Relaxed structures: R32 Ga7Te10(01-12) on P3221 SiO2(01-11)

1 cell of Ga7Te10(01-12) on 4 of SiO2(01-11), with [01-1-1] along [2-1-10]; the film is strained by −4.7% and −4.9% in the plane and +3.0% along its normal. The learned potential PET-MAD placed the film on the substrate, for up to three pairs of terminations. DFT then relaxed up to 6 Å on each side of the interface, with the rest of the substrate held and the rest of the film rigid, and the same atoms of each slab alone.

The interface (56 Ga, 144 O, 72 Si and 80 Te atoms), relaxed in r2SCAN+rVV10:
352
Lattice="-9.748 0 0 0 -13.6808 0 0 0 64" pbc="T T F"
O -6.203 -8.203 6.993
O -1.329 -8.203 6.993
O -8.64 -1.363 6.993
O -3.766 -1.363 6.993
O -7.939 -10.209 7.792
O -3.065 -10.209 7.792
O -5.503 -3.368 7.792
O -0.628 -3.368 7.792
Si -7.017 -8.865 8.107
Si -2.143 -8.865 8.107
Si -9.454 -2.025 8.107
Si -4.58 -2.025 8.107
O -4.987 -12.065 8.258
O -0.113 -12.065 8.258
O -7.424 -5.225 8.258
O -2.55 -5.225 8.258
Si -8.438 -11.415 8.678
Si -3.564 -11.415 8.678
Si -6.001 -4.575 8.678
Si -1.127 -4.575 8.678
O -7.445 -12.691 8.806
O -2.571 -12.691 8.806
O -5.008 -5.851 8.806
O -0.134 -5.851 8.806
O -8.102 -7.816 8.896
O -3.228 -7.816 8.896
O -5.665 -0.976 8.896
O -0.791 -0.976 8.896
Si -5.941 -13.118 8.963
Si -1.067 -13.118 8.963
Si -8.378 -6.278 8.963
Si -3.504 -6.278 8.963
O -6.168 -9.375 9.465
O -1.294 -9.375 9.465
O -8.605 -2.534 9.465
O -3.731 -2.534 9.465
O -8.648 -10.972 10.238
O -3.774 -10.972 10.238
O -6.211 -4.132 10.238
O -1.337 -4.132 10.238
O -5.596 -12.841 10.909
O -0.722 -12.841 10.909
O -8.033 -6.001 10.909
O -3.159 -6.001 10.909
Si -6.154 -8.978 10.997
Si -1.28 -8.978 10.997
Si -8.591 -2.137 10.997
Si -3.717 -2.137 10.997
O -5.162 -7.708 11.28
O -0.288 -7.708 11.28
O -7.599 -0.868 11.28
O -2.725 -0.868 11.28
Si -9.575 -11.444 11.431
Si -4.701 -11.444 11.431
Si -7.138 -4.604 11.431
Si -2.264 -4.604 11.431
O -7.569 -8.545 11.632
O -2.695 -8.545 11.632
O -5.132 -1.704 11.632
O -0.258 -1.704 11.632
O -5.731 -10.295 11.86
O -0.857 -10.295 11.86
Si -8.588 -7.352 11.851
Si -3.714 -7.352 11.851
O -8.168 -3.454 11.86
O -3.294 -3.454 11.86
Si -6.151 -0.511 11.851
Si -1.277 -0.511 11.851
O -8.641 -11.759 12.686
O -3.767 -11.759 12.686
O -6.204 -4.918 12.686
O -1.33 -4.918 12.686
O -8.641 -7.034 13.427
O -3.767 -7.034 13.427
O -6.204 -0.194 13.427
O -1.33 -0.194 13.427
Si -8.616 -11.497 14.282
Si -3.742 -11.497 14.282
Si -6.179 -4.657 14.282
Si -1.305 -4.657 14.282
O -5.636 -8.566 14.43
O -0.762 -8.566 14.43
O -8.073 -1.726 14.43
O -3.199 -1.726 14.43
O -7.656 -10.236 14.602
O -2.782 -10.236 14.602
O -5.219 -3.396 14.602
O -0.345 -3.396 14.602
Si -9.575 -7.279 14.717
Si -4.701 -7.279 14.717
Si -7.138 -0.438 14.717
Si -2.264 -0.438 14.717
O -5.219 -11.161 14.832
O -0.345 -11.161 14.832
O -7.656 -4.321 14.832
O -2.782 -4.321 14.832
O -8.073 -12.832 15.004
O -3.199 -12.832 15.004
O -5.636 -5.992 15.004
O -0.762 -5.992 15.004
Si -6.179 -9.9 15.153
Si -1.305 -9.9 15.153
Si -8.616 -3.06 15.153
Si -3.742 -3.06 15.153
O -8.641 -7.523 16.008
O -3.767 -7.523 16.008
O -6.204 -0.683 16.008
O -1.33 -0.683 16.008
O -6.204 -9.639 16.748
O -1.33 -9.639 16.748
O -8.641 -2.799 16.748
O -3.767 -2.799 16.748
Si -8.616 -7.262 17.603
Si -3.742 -7.262 17.603
Si -6.179 -0.421 17.603
Si -1.305 -0.421 17.603
O -8.073 -11.171 17.751
O -3.199 -11.171 17.751
O -5.636 -4.33 17.751
O -0.762 -4.33 17.751
O -5.219 -12.841 17.924
O -0.345 -12.841 17.924
O -7.656 -6.001 17.924
O -2.782 -6.001 17.924
Si -7.138 -9.883 18.039
Si -2.264 -9.883 18.039
Si -9.575 -3.043 18.039
Si -4.701 -3.043 18.039
O -5.219 -6.926 18.154
O -0.345 -6.926 18.154
O -7.656 -0.085 18.154
O -2.782 -0.085 18.154
O -8.073 -8.596 18.326
O -3.199 -8.596 18.326
O -5.636 -1.756 18.326
O -0.762 -1.756 18.326
Si -8.616 -12.505 18.474
Si -3.742 -12.505 18.474
Si -6.179 -5.665 18.474
Si -1.305 -5.665 18.474
O -6.204 -10.128 19.329
O -1.33 -10.128 19.329
O -8.641 -3.287 19.329
O -3.767 -3.287 19.329
O -8.641 -12.244 20.07
O -3.767 -12.244 20.07
O -6.204 -5.403 20.07
O -1.33 -5.403 20.07
Si -6.214 -9.86 20.931
Si -1.327 -9.886 20.924
Si -8.562 -3.045 20.938
Si -3.674 -2.94 20.9
O -8.175 -6.964 20.983
O -3.304 -6.882 21.048
O -0.619 -0.062 21.04
O -2.651 -1.746 21.142
O -0.407 -8.594 21.187
O -5.606 -0.128 21.23
O -5.245 -8.605 21.257
Si -7.194 -5.731 21.31
O -7.56 -1.834 21.308
Si -4.707 -12.465 21.38
Si -9.481 -12.435 21.426
O -7.705 -9.527 21.435
O -2.821 -9.525 21.405
Si -2.224 -5.743 21.353
O -5.104 -2.677 21.536
O -0.289 -2.683 21.477
O -5.692 -11.213 21.616
O -8.062 -4.407 21.634
O -0.731 -11.182 21.672
Si -8.688 -8.287 21.778
Si -3.766 -8.276 21.801
Si -1.19 -1.37 21.758
O -3.121 -4.298 21.877
Si -6.128 -1.468 21.965
O -1.226 -6.104 22.526
O -3.745 -12.615 22.637
O -6.284 -6.134 22.562
O -8.48 -12.609 22.684
O -1.254 -1.011 23.308
O -8.782 -8.07 23.355
O -3.642 -7.992 23.376
O -6.129 -1.4 23.57
Si -3.539 -4.058 23.716
O -5.085 -4.309 23.91
O -3.12 -2.576 24.033
Si -1.186 -5.751 24.112
Si -6.062 -5.614 24.076
Si -3.623 -12.31 24.226
O -0.193 -4.502 24.236
Si -8.383 -12.409 24.316
O -2.489 -11.16 24.326
O -5.695 -9.334 24.25
O -2.688 -5.203 24.416
O -8.255 -2.599 24.5
Si -2.213 -1.304 24.577
Si -4.596 -8.193 24.694
O -7.431 -5.113 24.717
O -0.147 -12.194 24.817
O -7.493 -11.138 24.772
O -5.008 -11.835 24.888
Si -9.417 -8.202 24.854
O -5.349 -6.761 24.903
Si -7.098 -1.512 24.902
O -3.206 -0.062 24.856
O -0.484 -9.592 25.002
O -0.817 -7.023 24.977
O -7.797 -0.058 24.999
Si -8.617 -4.067 25.057
Si -1.175 -11.022 25.28
Si -6.024 -10.597 25.261
O -8.245 -7.914 25.875
O -1.336 -1.61 25.856
O -3.894 -8.647 26.045
O -6.419 -1.995 26.272
Ga -5.254 -9.253 27.265
Ga -1.273 -0.458 27.293
Te -1.925 -11.659 27.546
Ga -8.299 -7.107 27.542
Te -9.124 -4.338 27.464
Ga -7.283 -2.414 27.895
Te -5.965 -7.002 28.439
Te -8.6 -0.232 28.427
Te -0.528 -8.349 28.561
Te -2.413 -2.218 28.931
Te -3.747 -9.618 29.596
Te -5.294 -13.084 29.718
Te -2.879 -5.506 30.027
Te -6.123 -3.437 30.119
Ga -0.626 -0.895 30.305
Ga -4.315 -1.558 30.646
Ga -9.177 -8.486 30.86
Ga -3.543 -11.795 31.04
Te -7.326 -10.225 31.155
Ga -3.243 -7.72 31.28
Te -1.045 -12.301 31.398
Ga -1.129 -4.856 31.696
Te -8.507 -6.072 31.78
Te -0.224 -2.51 32.304
Ga -7.339 -2.566 32.392
Te -7.529 -13.604 32.596
Te -1.343 -8.912 32.694
Te -5.158 -7.274 33.001
Te -3.597 -1.72 33.163
Ga -6.199 -9.65 33.441
Te -4.124 -11.263 33.578
Ga -0.282 -6.774 33.818
Ga -5.237 -13.599 33.862
Te -1.98 -4.998 34.485
Te -6.868 -4.049 34.485
Ga -8.478 -13.6 35.1
Ga -3.684 -6.771 35.144
Te -9.578 -11.257 35.377
Ga -7.501 -9.646 35.523
Te -0.37 -1.722 35.796
Te -8.544 -7.264 35.956
Te -2.686 -8.959 36.272
Te -6.163 -13.65 36.355
Ga -6.169 -2.582 36.488
Te -3.607 -2.749 37.008
Te -5.294 -6.199 37.199
Te -3.002 -12.351 37.576
Ga -0.807 -7.718 37.611
Te -6.303 -10.289 37.836
Ga -0.567 -11.708 37.89
Ga -4.45 -8.494 38.202
Ga -9.359 -1.651 38.243
Ga -3.493 -4.864 38.547
Te -7.514 -3.452 38.619
Ga -3.243 -0.873 38.827
Te -1.064 -5.521 38.874
Te -8.518 -13.041 39.249
Te -0.465 -9.594 39.432
Ga -7.655 -9.424 39.963
Te -7.652 -6.812 40.09
Te -1.377 -2.12 40.175
Te -5.259 -0.433 40.487
Te -3.699 -8.56 40.648
Ga -6.3 -2.81 40.927
Te -4.225 -4.422 41.064
Ga -0.384 -13.615 41.304
Ga -5.338 -6.759 41.348
Te -2.081 -11.838 41.971
Te -6.969 -10.889 41.971
Ga -3.785 -13.611 42.63
Ga -8.579 -6.76 42.586
Te -9.679 -4.416 42.863
Ga -7.603 -2.806 43.009
Te -0.471 -8.563 43.282
Te -8.645 -0.424 43.442
Te -6.264 -6.81 43.841
Te -2.787 -2.118 43.758
Ga -6.27 -9.422 43.974
Te -3.708 -9.59 44.494
Te -5.395 -13.039 44.684
Te -3.103 -5.511 45.062
Ga -0.908 -0.877 45.097
Te -6.404 -3.449 45.322
Ga -0.668 -4.867 45.376
Ga -9.46 -8.491 45.729
Ga -4.552 -1.653 45.688
Ga -3.594 -11.705 46.033
Te -7.615 -10.293 46.105
Ga -3.344 -7.714 46.313
Te -1.165 -12.362 46.36
Te -8.619 -6.2 46.735
Te -0.566 -2.753 46.918
Ga -7.756 -2.583 47.449
Te -7.753 -13.652 47.576
Te -1.478 -8.96 47.661
Te -5.36 -7.274 47.973
Te -3.8 -1.72 48.134
Ga -6.401 -9.65 48.413
Te -4.326 -11.263 48.55
Ga -5.439 -13.599 48.834
Ga -0.485 -6.774 48.79
Te -2.182 -4.998 49.457
Te -7.07 -4.049 49.457
Ga -8.68 -13.6 50.072
Ga -3.886 -6.771 50.116
Te -0.033 -11.257 50.349
Ga -7.704 -9.646 50.495
Te -0.572 -1.722 50.768
Te -8.746 -7.264 50.928
Te -2.888 -8.959 51.243
Te -6.349 -13.606 51.302
Ga -6.381 -2.542 51.428
Te -3.845 -2.602 52.137
Te -5.449 -6.165 52.193
Ga -1.002 -7.726 52.611
Te -3.205 -12.315 52.698
Te -6.582 -10.245 52.849
Ga -0.719 -11.78 52.863
Ga -4.674 -8.532 53.145
Ga -9.708 -1.626 53.298
Ga -3.599 -4.808 53.496
Te -7.808 -3.503 53.461
Te -1.19 -5.495 53.837
Te -8.547 -13.082 53.982
Ga -3.419 -0.756 54.133
Te -0.71 -9.652 54.428
Ga -7.915 -9.32 55.053
Ga -6.021 -2.633 55.109
Te -1.531 -2.027 55.304
Te -8.079 -6.764 55.507
Te -3.935 -8.589 55.615
Te -5.45 -0.287 55.72
Ga -5.62 -6.71 55.841
Te -4.39 -4.424 56.076
Ga -9.512 -11.998 56.465
Te -7.144 -10.726 57.016

The strained slab of R32 Ga7Te10(01-12) alone (56 Ga and 80 Te atoms), relaxed in r2SCAN+rVV10:
136
Lattice="-9.748 0 0 0 -13.6808 0 0 0 44.8" pbc="T T F"
Te -2.235 -11.818 7.155
Te -9.518 -4.491 8.56
Ga -3.318 -13.31 8.655
Ga -8.332 -6.806 8.731
Te -8.61 -0.392 8.744
Te -5.852 -6.76 8.771
Te -0.112 -8.806 8.982
Te -2.695 -2.094 9.366
Ga -7.91 -2.674 9.504
Ga -6.1 -9.241 9.669
Te -3.516 -9.574 10.163
Te -5.305 -13.062 10.405
Ga -0.688 -0.809 10.556
Te -2.959 -5.574 10.733
Ga -0.562 -4.902 11.139
Te -6.135 -3.581 11.144
Ga -4.348 -1.638 11.39
Ga -9.299 -8.585 11.488
Ga -3.5 -11.673 11.729
Te -7.382 -10.276 11.844
Te -1.018 -12.324 11.872
Ga -3.201 -7.772 12.033
Te -8.458 -6.238 12.405
Te -0.343 -2.66 12.472
Ga -7.54 -2.562 13.202
Te -7.577 -13.629 13.293
Te -1.303 -8.981 13.405
Te -5.178 -7.276 13.695
Te -3.618 -1.722 13.856
Ga -6.219 -9.653 14.135
Te -4.144 -11.265 14.271
Ga -0.302 -6.776 14.512
Ga -5.257 -13.601 14.555
Te -2 -5 15.178
Te -6.888 -4.051 15.178
Ga -8.498 -13.602 15.793
Ga -3.704 -6.773 15.837
Te -9.598 -11.259 16.071
Ga -7.521 -9.649 16.216
Te -0.39 -1.725 16.489
Te -8.564 -7.266 16.65
Te -6.183 -13.653 17.049
Te -2.706 -8.961 16.965
Ga -6.189 -2.584 17.181
Te -3.627 -2.752 17.701
Te -5.314 -6.201 17.892
Te -3.022 -12.354 18.27
Ga -0.827 -7.72 18.305
Te -6.323 -10.291 18.529
Ga -0.587 -11.71 18.583
Ga -4.471 -8.496 18.895
Ga -9.379 -1.653 18.936
Ga -3.512 -4.867 19.241
Te -7.534 -3.454 19.312
Ga -3.263 -0.875 19.521
Te -1.084 -5.524 19.568
Te -8.538 -13.043 19.943
Te -0.485 -9.596 20.126
Ga -7.675 -9.426 20.656
Te -7.672 -6.814 20.784
Te -1.397 -2.122 20.868
Te -5.279 -0.436 21.181
Te -3.719 -8.562 21.342
Ga -6.32 -2.812 21.621
Te -4.245 -4.424 21.757
Ga -0.403 -13.617 21.998
Ga -5.358 -6.761 22.041
Te -2.101 -11.84 22.664
Te -6.989 -10.891 22.664
Ga -3.805 -13.613 23.323
Ga -8.599 -6.762 23.279
Te -9.699 -4.419 23.557
Ga -7.622 -2.808 23.702
Te -0.491 -8.565 23.975
Te -8.665 -0.426 24.136
Te -6.284 -6.812 24.535
Te -2.807 -2.12 24.451
Ga -6.29 -9.424 24.667
Te -3.728 -9.592 25.187
Te -5.415 -13.041 25.378
Te -3.123 -5.513 25.756
Ga -0.928 -0.879 25.791
Te -6.424 -3.451 26.015
Ga -0.688 -4.869 26.069
Ga -9.48 -8.494 26.422
Ga -4.572 -1.655 26.381
Ga -3.614 -11.707 26.727
Te -7.635 -10.295 26.798
Ga -3.364 -7.716 27.007
Te -1.185 -12.364 27.054
Te -8.639 -6.203 27.428
Te -0.586 -2.755 27.611
Ga -7.776 -2.585 28.142
Te -7.773 -13.655 28.27
Te -1.498 -8.963 28.354
Te -5.38 -7.276 28.667
Te -3.82 -1.722 28.828
Ga -6.421 -9.653 29.107
Te -4.346 -11.265 29.243
Ga -5.459 -13.601 29.527
Ga -0.505 -6.776 29.484
Te -2.202 -5 30.15
Te -7.09 -4.051 30.15
Ga -8.7 -13.602 30.765
Ga -3.906 -6.773 30.809
Te -0.052 -11.259 31.043
Ga -7.724 -9.649 31.188
Te -0.592 -1.725 31.461
Te -8.766 -7.266 31.621
Te -2.908 -8.961 31.937
Te -6.369 -13.608 31.995
Ga -6.401 -2.545 32.122
Te -3.865 -2.604 32.831
Te -5.469 -6.168 32.886
Ga -1.022 -7.729 33.304
Te -3.225 -12.317 33.392
Te -6.602 -10.247 33.543
Ga -0.739 -11.782 33.556
Ga -4.694 -8.535 33.838
Ga -9.728 -1.628 33.991
Ga -3.619 -4.81 34.19
Te -7.828 -3.505 34.154
Te -1.21 -5.497 34.531
Te -8.567 -13.084 34.676
Ga -3.439 -0.758 34.826
Te -0.73 -9.654 35.121
Ga -7.935 -9.323 35.746
Ga -6.041 -2.635 35.802
Te -1.551 -2.029 35.997
Te -8.099 -6.766 36.2
Te -3.955 -8.591 36.308
Te -5.47 -0.289 36.414
Ga -5.64 -6.712 36.534
Te -4.41 -4.426 36.769
Ga -9.533 -12.001 37.158
Te -7.164 -10.728 37.709
